Relaxed structures: P63/mmc V2AlC(0001) on P212121 BaGeO3(001)

15 cells of V2AlC(0001) on 4 of BaGeO3(001), with [4-510] along [110]; the film is strained by +1.8% and −4.5% in the plane and +0.9% along its normal. The learned potential PET-MAD placed the film on the substrate, for up to three pairs of terminations. DFT then relaxed up to 6 Å on each side of the interface, with the rest of the substrate held and the rest of the film rigid, and the same atoms of each slab alone.

The strained slab of P63/mmc V2AlC(0001) alone (30 Al, 30 C and 60 V atoms), relaxed in r2SCAN+rVV10:
120
Lattice="4.5937 5.7 0 -9.1875 11.4001 0 0 0 25.6" pbc="T T F"
V 0.064 2.632 7.277
V -1.773 4.912 7.277
V 0.983 5.293 7.277
V 3.739 5.672 7.277
V -3.61 7.192 7.277
V -0.855 7.572 7.276
V 1.903 7.952 7.277
V -5.448 9.472 7.277
V -2.692 9.852 7.277
V 0.065 10.232 7.277
V -7.285 11.752 7.277
V -4.529 12.132 7.277
V -1.773 12.512 7.276
V -6.366 14.412 7.277
V -3.611 14.793 7.277
C 0.383 1.001 8.345
C -1.454 3.281 8.346
C 1.302 3.661 8.345
C -3.291 5.561 8.345
C -0.535 5.941 8.345
C 2.221 6.321 8.345
C -5.129 7.841 8.345
C -2.373 8.221 8.345
C 0.383 8.601 8.345
C -6.967 10.121 8.345
C -4.21 10.501 8.345
C -1.454 10.881 8.345
C -6.048 12.781 8.345
C -3.292 13.161 8.345
C -5.129 15.441 8.345
V -1.142 1.646 9.51
V 1.615 2.026 9.509
V -2.979 3.926 9.509
V -0.223 4.306 9.509
V 2.533 4.686 9.509
V -4.816 6.206 9.509
V -2.06 6.586 9.509
V 0.696 6.966 9.509
V -6.654 8.486 9.509
V -3.898 8.866 9.509
V -1.142 9.246 9.509
V -8.492 10.766 9.509
V -5.735 11.146 9.509
V -2.979 11.526 9.509
V -4.817 13.806 9.509
Al 0.117 2.692 11.679
Al -1.721 4.971 11.679
Al 1.035 5.352 11.679
Al 3.792 5.732 11.679
Al -3.558 7.252 11.679
Al -0.802 7.631 11.679
Al 1.954 8.011 11.679
Al -5.396 9.531 11.679
Al -2.64 9.912 11.679
Al 0.117 10.291 11.679
Al -7.233 11.812 11.679
Al -4.477 12.191 11.679
Al -1.721 12.572 11.679
Al -6.315 14.472 11.679
Al -3.558 14.852 11.679
V -1.125 1.653 13.84
V 1.631 2.034 13.84
V -2.963 3.933 13.84
V -0.206 4.314 13.84
V 2.55 4.694 13.84
V -4.8 6.213 13.84
V -2.044 6.593 13.84
V 0.712 6.973 13.84
V -6.638 8.494 13.84
V -3.881 8.874 13.84
V -1.125 9.254 13.84
V -8.475 10.774 13.84
V -5.719 11.154 13.84
V -2.963 11.534 13.84
V -4.8 13.814 13.84
C 0.399 1.013 14.989
C -1.438 3.293 14.989
C 1.318 3.673 14.989
C -3.276 5.573 14.989
C -0.52 5.953 14.989
C 2.237 6.333 14.989
C -5.113 7.853 14.989
C -2.357 8.233 14.989
C 0.399 8.613 14.989
C -6.951 10.133 14.989
C -4.195 10.513 14.989
C -1.438 10.893 14.989
C -6.032 12.793 14.989
C -3.276 13.173 14.989
C -5.113 15.453 14.989
V 0.084 2.654 16.123
V -1.754 4.934 16.123
V 1.003 5.314 16.123
V 3.759 5.694 16.123
V -3.591 7.213 16.123
V -0.835 7.594 16.123
V 1.921 7.974 16.123
V -5.429 9.493 16.123
V -2.672 9.873 16.123
V 0.084 10.254 16.123
V -7.266 11.774 16.123
V -4.51 12.154 16.123
V -1.754 12.534 16.123
V -6.347 14.434 16.123
V -3.591 14.814 16.123
Al -1.156 1.621 18.332
Al 1.6 2.001 18.332
Al -2.994 3.901 18.332
Al -0.238 4.281 18.332
Al 2.519 4.661 18.332
Al -4.831 6.181 18.332
Al -2.075 6.561 18.332
Al 0.681 6.941 18.332
Al -6.669 8.461 18.332
Al -3.913 8.841 18.332
Al -1.156 9.221 18.332
Al -8.506 10.741 18.332
Al -5.75 11.121 18.332
Al -2.994 11.501 18.332
Al -4.831 13.781 18.332

The interface (30 Al, 24 Ba, 30 C, 24 Ge, 72 O and 60 V atoms), relaxed in r2SCAN+rVV10:
240
Lattice="4.5937 5.7 0 -9.1875 11.4001 0 0 0 44.8" pbc="T T F"
O -3.515 5.239 7.112
O 1.078 5.239 7.112
O -8.109 10.939 7.112
O -3.515 10.939 7.112
Ba -1.291 6.708 7.515
Ba 3.303 6.708 7.515
Ba -5.884 12.408 7.515
Ba -1.291 12.408 7.515
O 1.075 2.298 8.043
O -3.519 7.998 8.043
O 1.075 7.998 8.043
O -3.519 13.698 8.043
Ge 0.784 3.985 8.226
Ge -3.809 9.685 8.226
Ge 0.784 9.685 8.226
Ge -3.809 15.385 8.226
O -1.013 4.011 8.565
O -5.606 9.711 8.565
O -1.013 9.711 8.565
O -5.606 15.411 8.565
O -3.312 4.425 9.927
O 1.281 4.425 9.927
O -7.906 10.125 9.927
O -3.312 10.125 9.927
Ge -1.535 4.561 10.194
Ge 3.059 4.561 10.194
Ge -6.128 10.261 10.194
Ge -1.535 10.261 10.194
O -1.24 6.267 10.279
O 3.354 6.267 10.279
O -5.834 11.967 10.279
O -1.24 11.968 10.279
Ba 0.997 1.797 10.999
Ba -3.597 7.497 10.999
Ba 0.997 7.497 10.999
Ba -3.597 13.197 10.999
O -1.189 3.496 11.499
O -5.782 9.196 11.499
O -1.189 9.196 11.499
O -5.782 14.896 11.499
O -3.424 6.344 13.373
O 1.17 6.344 13.373
O -8.018 12.044 13.373
O -3.424 12.044 13.373
Ba -1.04 4.665 13.849
Ba 3.554 4.665 13.849
Ba -5.634 10.365 13.849
Ba -1.04 10.365 13.849
O 1.196 3.449 14.503
O -3.398 9.149 14.503
O 1.196 9.149 14.503
O -3.398 14.849 14.503
Ge -3.106 7.454 14.652
Ge 1.488 7.454 14.652
Ge -7.7 13.154 14.652
Ge -3.106 13.154 14.652
O -1.322 1.648 14.97
O -5.915 7.348 14.97
O -1.322 7.348 14.97
O -5.915 13.048 14.97
O -3.618 6.902 16.294
O 0.975 6.902 16.294
O -8.212 12.602 16.294
O -3.618 12.602 16.294
Ge -0.809 1.097 16.612
Ge -5.403 6.797 16.612
Ge -0.809 6.797 16.612
Ge -5.403 12.497 16.612
O -1.101 5.101 16.761
O 3.493 5.101 16.761
O -5.695 10.802 16.761
O -1.101 10.802 16.761
Ba 1.257 3.885 17.415
Ba -3.337 9.585 17.415
Ba 1.257 9.585 17.415
Ba -3.337 15.285 17.415
O -1.127 2.206 17.892
O -5.721 7.906 17.892
O -1.127 7.906 17.892
O -5.721 13.606 17.892
O 0.998 5.025 19.735
O -3.491 4.992 19.886
O -8.142 10.658 19.893
O -3.559 10.662 19.868
Ba 3.327 6.625 20.185
Ba -1.26 6.674 20.21
Ba -5.843 12.342 20.18
Ba -1.245 12.294 20.243
O 1.125 2.219 20.686
O -3.508 7.87 20.844
O 1.135 7.87 20.794
O -3.448 13.568 20.873
Ge 0.745 3.87 20.983
Ge -3.819 9.536 21.145
Ge 0.861 9.534 21.139
Ge -3.797 15.23 21.17
O -0.977 3.756 21.515
O -0.902 9.51 21.566
O -5.542 15.14 21.648
O -5.555 9.497 21.661
O 1.275 4.493 22.576
O -3.174 4.247 22.828
O -3.238 10.04 22.774
O -7.849 10.055 22.82
O -5.822 12.052 22.833
O -1.214 6.191 22.9
O 3.386 6.248 22.91
O -1.177 11.839 23.048
Ge -1.392 4.493 23.129
Ge 2.997 4.583 23.104
Ge -6.1 10.377 23.139
Ge -1.473 10.138 23.169
Ba 0.997 1.707 23.527
Ba -3.524 7.273 23.629
Ba 0.99 7.32 23.579
Ba -3.542 12.978 23.613
O -1.204 8.901 24.376
O -0.778 3.55 24.474
O 2.912 3.639 24.564
O -5.713 9.725 24.691
Al -1.201 8.674 26.303
Al -0.413 3.708 26.38
Al 2.554 3.968 26.408
Al -5.731 10.374 26.464
Al -2.159 5.947 26.686
Al 0.668 6.307 26.705
Al 3.397 6.598 26.692
Al 1.456 8.95 26.741
Al -2.978 10.867 26.711
Al -7.553 12.631 26.741
Al -4.839 13.048 26.747
Al -3.91 15.755 26.722
Al -3.917 8.152 26.809
Al -0.278 11.264 26.764
Al -2.052 13.401 26.808
V 0.999 4.626 28.736
V 0.074 1.977 28.775
V -1.758 4.263 28.766
V 3.744 5.004 28.79
V -0.843 6.948 28.813
V 1.902 7.293 28.842
V -5.431 8.835 28.833
V -2.653 9.212 28.834
V 0.044 9.589 28.84
V -7.251 11.087 28.821
V -4.512 11.469 28.834
V -6.34 13.773 28.8
V -3.61 6.536 28.88
V -1.771 11.86 28.906
V -3.594 14.133 28.87
C -1.44 2.635 29.931
C 1.309 3.011 29.915
C -0.518 5.295 29.914
C 2.223 5.657 29.936
C -8.797 11.753 29.929
C -3.277 4.897 29.966
C -5.122 7.206 30.006
C -2.359 7.574 29.976
C 0.392 7.954 29.971
C -6.954 9.472 29.985
C -4.191 9.847 29.977
C -1.445 10.232 30.015
C -6.039 12.141 29.962
C -3.294 12.51 30.006
C -5.122 14.796 29.968
V -0.205 3.664 31.07
V 2.531 4.044 31.086
V -2.031 5.933 31.099
V 0.707 6.309 31.097
V 3.465 6.701 31.085
V -3.875 8.227 31.126
V -1.125 8.591 31.126
V 1.64 8.979 31.098
V -5.724 10.508 31.116
V -2.977 10.88 31.137
V -0.199 11.258 31.137
V -7.57 12.79 31.086
V -4.818 13.166 31.12
V -2.049 13.551 31.135
V -3.895 15.836 31.105
Al 0.129 2.051 33.264
Al -1.708 4.331 33.264
Al 1.048 4.711 33.264
Al 3.804 5.091 33.264
Al -3.546 6.611 33.264
Al -0.789 6.991 33.264
Al 1.967 7.371 33.264
Al -5.383 8.892 33.264
Al -2.627 9.271 33.264
Al 0.129 9.652 33.264
Al -7.221 11.171 33.264
Al -4.464 11.552 33.264
Al -1.708 11.932 33.264
Al -6.302 13.832 33.264
Al -3.546 14.211 33.264
V -0.194 3.672 35.432
V 2.562 4.052 35.432
V -2.032 5.952 35.432
V 0.724 6.332 35.432
V 3.48 6.712 35.432
V -3.869 8.232 35.432
V -1.113 8.612 35.432
V 1.643 8.992 35.432
V -5.707 10.512 35.432
V -2.951 10.892 35.432
V -0.194 11.272 35.432
V -7.544 12.792 35.432
V -4.788 13.172 35.432
V -2.032 13.552 35.432
V -3.869 15.832 35.432
C -1.428 2.653 36.588
C 1.328 3.033 36.588
C -3.265 4.933 36.588
C -0.509 5.313 36.588
C 2.247 5.693 36.588
C -5.103 7.213 36.588
C -2.347 7.593 36.588
C 0.41 7.973 36.588
C -6.94 9.493 36.588
C -4.184 9.873 36.588
C -1.428 10.253 36.588
C -8.778 11.773 36.588
C -6.022 12.153 36.588
C -3.265 12.533 36.588
C -5.103 14.813 36.588
V 0.094 2.01 37.675
V -1.744 4.29 37.675
V 1.013 4.671 37.675
V 3.769 5.051 37.675
V -3.581 6.571 37.675
V -0.825 6.95 37.675
V 1.931 7.331 37.675
V -5.418 8.851 37.675
V -2.662 9.23 37.675
V 0.094 9.611 37.675
V -7.256 11.131 37.675
V -4.5 11.511 37.675
V -1.744 11.891 37.675
V -6.337 13.79 37.675
V -3.581 14.171 37.675

The strained slab of P63/mmc V2AlC(0001) alone (30 Al, 30 C and 60 V atoms), relaxed in r2SCAN+rVV10:
120
Lattice="4.5937 5.7 0 -9.1875 11.4001 0 0 0 25.6" pbc="T T F"
Al -0.283 3.577 7.323
Al 2.473 3.957 7.323
Al -2.12 5.857 7.323
Al 0.636 6.237 7.322
Al 3.392 6.617 7.322
Al -3.958 8.137 7.322
Al -1.202 8.517 7.322
Al 1.555 8.897 7.322
Al -5.795 10.417 7.322
Al -3.039 10.797 7.322
Al -0.283 11.177 7.322
Al -7.633 12.697 7.323
Al -4.877 13.077 7.322
Al -2.12 13.457 7.322
Al -3.958 15.737 7.322
V 0.051 1.948 9.48
V -1.787 4.228 9.48
V 0.97 4.608 9.48
V 3.726 4.988 9.48
V -3.624 6.508 9.48
V -0.868 6.888 9.48
V 1.889 7.268 9.48
V -5.461 8.788 9.48
V -2.705 9.168 9.48
V 0.051 9.548 9.48
V -7.299 11.068 9.48
V -4.543 11.448 9.48
V -1.787 11.828 9.48
V -6.38 13.728 9.48
V -3.624 14.108 9.48
C -1.472 2.599 10.623
C 1.284 2.979 10.623
C -3.309 4.879 10.623
C -0.553 5.259 10.623
C 2.203 5.639 10.623
C -5.147 7.159 10.623
C -2.39 7.539 10.623
C 0.366 7.919 10.623
C -6.984 9.439 10.623
C -4.228 9.819 10.623
C -1.472 10.199 10.623
C -8.822 11.719 10.623
C -6.065 12.099 10.623
C -3.309 12.479 10.623
C -5.147 14.759 10.623
V -0.238 3.629 11.768
V 2.518 4.009 11.768
V -2.075 5.909 11.768
V 0.681 6.289 11.768
V 3.437 6.669 11.768
V -3.913 8.189 11.768
V -1.157 8.569 11.768
V 1.599 8.949 11.768
V -5.75 10.469 11.768
V -2.994 10.849 11.768
V -0.238 11.229 11.768
V -7.588 12.749 11.768
V -4.832 13.129 11.768
V -2.075 13.509 11.768
V -3.913 15.789 11.768
Al 0.101 2.017 13.921
Al -1.736 4.297 13.921
Al 1.02 4.677 13.921
Al 3.776 5.057 13.921
Al -3.574 6.577 13.921
Al -0.817 6.957 13.921
Al 1.939 7.337 13.921
Al -5.411 8.857 13.921
Al -2.655 9.237 13.921
Al 0.101 9.617 13.921
Al -7.249 11.137 13.921
Al -4.492 11.517 13.921
Al -1.736 11.897 13.921
Al -6.33 13.797 13.921
Al -3.574 14.177 13.921
V -0.222 3.637 16.09
V 2.534 4.017 16.09
V -2.06 5.917 16.09
V 0.696 6.297 16.09
V 3.453 6.677 16.09
V -3.897 8.197 16.09
V -1.141 8.577 16.09
V 1.615 8.957 16.09
V -5.735 10.477 16.09
V -2.979 10.857 16.09
V -0.222 11.237 16.09
V -7.572 12.757 16.09
V -4.816 13.137 16.09
V -2.06 13.517 16.09
V -3.897 15.797 16.09
C -1.456 2.618 17.245
C 1.3 2.998 17.245
C -3.293 4.898 17.245
C -0.537 5.278 17.245
C 2.219 5.658 17.245
C -5.131 7.178 17.245
C -2.374 7.558 17.245
C 0.382 7.938 17.245
C -6.968 9.458 17.245
C -4.212 9.838 17.245
C -1.456 10.218 17.245
C -8.806 11.738 17.245
C -6.049 12.118 17.245
C -3.293 12.498 17.245
C -5.131 14.778 17.245
V 0.066 1.976 18.332
V -1.771 4.256 18.332
V 0.985 4.636 18.332
V 3.741 5.016 18.332
V -3.609 6.536 18.332
V -0.853 6.916 18.332
V 1.904 7.296 18.332
V -5.446 8.816 18.332
V -2.69 9.196 18.332
V 0.066 9.576 18.332
V -7.284 11.096 18.332
V -4.528 11.476 18.332
V -1.771 11.856 18.332
V -6.365 13.756 18.332
V -3.609 14.136 18.332
